Relaxed structures: P63/mmc Ti(10-10) on F-43m AlP(110)

8 cells of Ti(10-10) on 5 of AlP(110), with [1-216] along [1-11]; the film is strained by +0.3% and −3.2% in the plane and +1.7% along its normal. The learned potential PET-MAD placed the film on the substrate, for up to three pairs of terminations. DFT then relaxed up to 6 Å on each side of the interface, with the rest of the substrate held and the rest of the film rigid, and the same atoms of each slab alone.

The interface (Al50P50Ti80), relaxed in r2SCAN+rVV10:
180
Lattice="-7.7267 5.4636 0 -3.8633 -10.9272 0 0 0 44.8" pbc="T T F"
P -3.868 -9.705 7.299
P -7.732 -4.241 7.299
P -3.868 -4.241 7.299
P -7.732 1.223 7.299
P -3.868 1.223 7.299
Al -5.799 -8.601 7.906
Al -9.663 -3.137 7.906
Al -5.799 -3.137 7.906
Al -1.936 -3.137 7.906
Al -5.799 2.326 7.906
Al -3.864 -10.924 9.321
Al -7.728 -5.461 9.321
Al -3.864 -5.461 9.321
Al -7.728 0.003 9.321
Al -3.864 0.003 9.321
P -5.797 -6.829 9.416
P -9.66 -1.365 9.416
P -5.797 -1.365 9.416
P -1.934 -1.365 9.416
P -5.797 4.099 9.416
P -3.863 -9.585 11.314
P -7.727 -4.122 11.314
P -3.863 -4.122 11.314
P -7.727 1.342 11.314
P -3.863 1.342 11.314
Al -5.794 -8.21 11.353
Al -9.657 -2.747 11.353
Al -5.794 -2.747 11.353
Al -1.93 -2.747 11.353
Al -5.794 2.717 11.353
P -5.795 -6.83 13.261
Al -7.727 -5.464 13.261
Al -3.863 -5.464 13.261
P -9.658 -1.366 13.261
P -5.795 -1.366 13.261
P -1.932 -1.366 13.261
Al -7.727 0 13.261
Al -3.863 0 13.261
Al 0 0 13.261
P -5.795 4.098 13.261
P -3.863 -9.561 15.192
Al -5.795 -8.195 15.192
P -7.727 -4.098 15.192
P -3.863 -4.098 15.192
Al -9.658 -2.732 15.192
Al -5.795 -2.732 15.192
Al -1.932 -2.732 15.192
P -7.727 1.366 15.192
P -3.863 1.366 15.192
Al -5.795 2.732 15.192
P -5.795 -6.83 17.124
Al -7.727 -5.464 17.124
Al -3.863 -5.464 17.124
P -9.658 -1.366 17.124
P -5.795 -1.366 17.124
P -1.932 -1.366 17.124
Al -7.727 0 17.124
Al -3.863 0 17.124
Al 0 0 17.124
P -5.795 4.098 17.124
P -3.863 -9.561 19.056
Al -5.795 -8.195 19.056
P -7.727 -4.098 19.056
P -3.863 -4.098 19.056
Al -9.658 -2.732 19.056
Al -5.795 -2.732 19.056
Al -1.932 -2.732 19.056
P -7.727 1.366 19.056
P -3.863 1.366 19.056
Al -5.795 2.732 19.056
Al -3.898 -5.532 20.904
P -9.642 -1.306 20.921
P -5.857 -6.831 21.002
Al -7.783 -5.464 20.969
P -5.771 -1.346 20.968
Al -7.681 0.037 21
Al -3.831 0.007 21.01
Al -0.029 -0.039 20.987
P -5.801 4.094 21.002
P -1.948 -1.435 21.087
P -3.952 -4.263 22.837
P -7.823 -4.079 22.847
Al -5.846 -2.846 22.776
Al -9.664 -2.639 22.841
P -3.853 -9.544 22.851
Al -5.748 -8.207 22.92
P -7.574 1.481 22.905
Al -1.994 -2.932 22.998
P -3.829 1.348 23.009
Al -5.672 2.867 23.03
P -9.234 -1.086 24.599
Al -3.561 -0.558 24.552
Al -3.925 -5.502 24.846
P -5.798 -1.778 24.827
Al -7.084 0.344 24.918
Al -4.671 -10.095 25.02
Al -8.385 -4.335 25.135
P -9.15 -6.924 25.165
P -5.265 -7.502 25.276
P -2.198 -2.465 25.343
Ti -3.654 1.795 25.845
Ti -7.593 3.162 25.96
Ti -10.506 -2.53 26.125
Ti -1.794 -4.845 26.377
Ti -5.811 -3.722 26.526
Ti -7.074 -6.272 26.634
Ti -7.715 -1.615 26.719
Ti -10.506 -5.277 26.771
Ti -4.974 -0.639 26.79
Ti -2.132 -0.448 26.975
Ti -5.146 -8.843 27.398
Ti -4.267 -6.029 27.458
Ti -3.309 -2.938 27.544
Ti -7.024 0.905 27.51
Ti -5.451 3.218 27.63
Ti -8.279 -4.077 27.718
Ti -7.761 4.463 28.846
Ti -10.59 -3.415 28.918
Ti -5.633 -2.196 28.871
Ti -9.42 -0.8 28.889
Ti -4.077 0.765 28.884
Ti -6.168 -4.94 29.147
Ti -7.049 -7.653 29.157
Ti -8.71 1.965 29.151
Ti -8.986 -5.673 29.803
Ti -3.564 -4.276 29.946
Ti -2.782 -1.55 29.896
Ti -5.391 -9.764 30.012
Ti -4.468 -6.973 30.05
Ti -6.862 -0.083 30.001
Ti -7.968 -2.939 30.119
Ti -5.958 2.609 30.12
Ti -6.697 -6.295 31.628
Ti -11.043 -4.929 31.628
Ti -5.731 -3.563 31.628
Ti -10.077 -2.197 31.628
Ti -4.765 -0.831 31.628
Ti -9.111 0.534 31.628
Ti -3.799 1.9 31.628
Ti -8.146 3.266 31.628
Ti -5.003 -8.338 32.567
Ti -9.349 -6.972 32.567
Ti -4.037 -5.606 32.567
Ti -8.384 -4.241 32.567
Ti -3.072 -2.875 32.567
Ti -7.418 -1.509 32.567
Ti -2.106 -0.143 32.567
Ti -6.452 1.223 32.567
Ti -7.185 -7.662 34.193
Ti -6.219 -4.93 34.193
Ti -10.565 -3.564 34.193
Ti -5.253 -2.198 34.193
Ti -9.599 -0.832 34.193
Ti -4.287 0.534 34.193
Ti -8.633 1.9 34.193
Ti -7.667 4.632 34.193
Ti -5.493 -9.703 35.123
Ti -4.527 -6.971 35.123
Ti -8.873 -5.606 35.123
Ti -3.561 -4.24 35.123
Ti -7.908 -2.874 35.123
Ti -2.596 -1.508 35.123
Ti -6.942 -0.142 35.123
Ti -5.976 2.59 35.123
Ti -6.705 -6.312 36.68
Ti -11.051 -4.946 36.68
Ti -5.739 -3.58 36.68
Ti -10.085 -2.214 36.68
Ti -4.773 -0.848 36.68
Ti -9.119 0.518 36.68
Ti -3.807 1.884 36.68
Ti -8.153 3.25 36.68
Ti -5.015 -8.35 37.572
Ti -9.361 -6.984 37.572
Ti -4.049 -5.618 37.572
Ti -8.395 -4.252 37.572
Ti -3.083 -2.886 37.572
Ti -7.429 -1.52 37.572
Ti -2.117 -0.155 37.572
Ti -6.464 1.211 37.572

The strained slab of P63/mmc Ti(10-10) alone (Ti80), relaxed in r2SCAN+rVV10:
80
Lattice="-7.7267 5.4636 0 -3.8633 -10.9272 0 0 0 24" pbc="T T F"
Ti -6.71 -6.302 6.49
Ti -11.056 -4.936 6.49
Ti -5.744 -3.57 6.49
Ti -10.09 -2.204 6.49
Ti -4.778 -0.838 6.49
Ti -9.124 0.528 6.49
Ti -3.812 1.894 6.49
Ti -8.159 3.26 6.49
Ti -5.02 -8.351 7.354
Ti -9.366 -6.985 7.354
Ti -4.054 -5.619 7.354
Ti -8.4 -4.253 7.354
Ti -3.088 -2.887 7.354
Ti -7.434 -1.521 7.354
Ti -2.122 -0.155 7.354
Ti -6.468 1.211 7.354
Ti -7.192 -7.669 8.96
Ti -6.227 -4.937 8.96
Ti -10.573 -3.571 8.96
Ti -5.261 -2.205 8.96
Ti -9.607 -0.839 8.96
Ti -4.295 0.527 8.96
Ti -8.641 1.893 8.96
Ti -7.675 4.625 8.96
Ti -5.502 -9.716 9.9
Ti -4.536 -6.984 9.9
Ti -8.882 -5.618 9.9
Ti -3.57 -4.253 9.9
Ti -7.917 -2.887 9.9
Ti -2.604 -1.521 9.9
Ti -6.951 -0.155 9.9
Ti -5.985 2.577 9.9
Ti -6.709 -6.306 11.529
Ti -11.056 -4.94 11.529
Ti -5.744 -3.574 11.529
Ti -10.09 -2.208 11.529
Ti -4.778 -0.842 11.529
Ti -9.124 0.524 11.529
Ti -3.812 1.89 11.529
Ti -8.158 3.256 11.529
Ti -5.016 -8.349 12.468
Ti -9.362 -6.983 12.468
Ti -4.05 -5.617 12.468
Ti -8.396 -4.251 12.468
Ti -3.084 -2.885 12.468
Ti -7.43 -1.519 12.468
Ti -2.118 -0.153 12.468
Ti -6.465 1.213 12.468
Ti -7.197 -7.672 14.094
Ti -6.231 -4.94 14.094
Ti -10.578 -3.574 14.094
Ti -5.265 -2.208 14.094
Ti -9.612 -0.843 14.094
Ti -4.3 0.523 14.094
Ti -8.646 1.889 14.094
Ti -7.68 4.621 14.094
Ti -5.506 -9.714 15.024
Ti -4.54 -6.982 15.024
Ti -8.886 -5.616 15.024
Ti -3.574 -4.25 15.024
Ti -7.92 -2.884 15.024
Ti -2.608 -1.519 15.024
Ti -6.954 -0.153 15.024
Ti -5.989 2.579 15.024
Ti -6.717 -6.322 16.581
Ti -11.063 -4.956 16.581
Ti -5.751 -3.59 16.581
Ti -10.098 -2.225 16.581
Ti -4.786 -0.859 16.581
Ti -9.132 0.507 16.581
Ti -3.82 1.873 16.581
Ti -8.166 3.239 16.581
Ti -5.027 -8.36 17.473
Ti -9.374 -6.995 17.473
Ti -4.062 -5.629 17.473
Ti -8.408 -4.263 17.473
Ti -3.096 -2.897 17.473
Ti -7.442 -1.531 17.473
Ti -2.13 -0.165 17.473
Ti -6.476 1.201 17.473
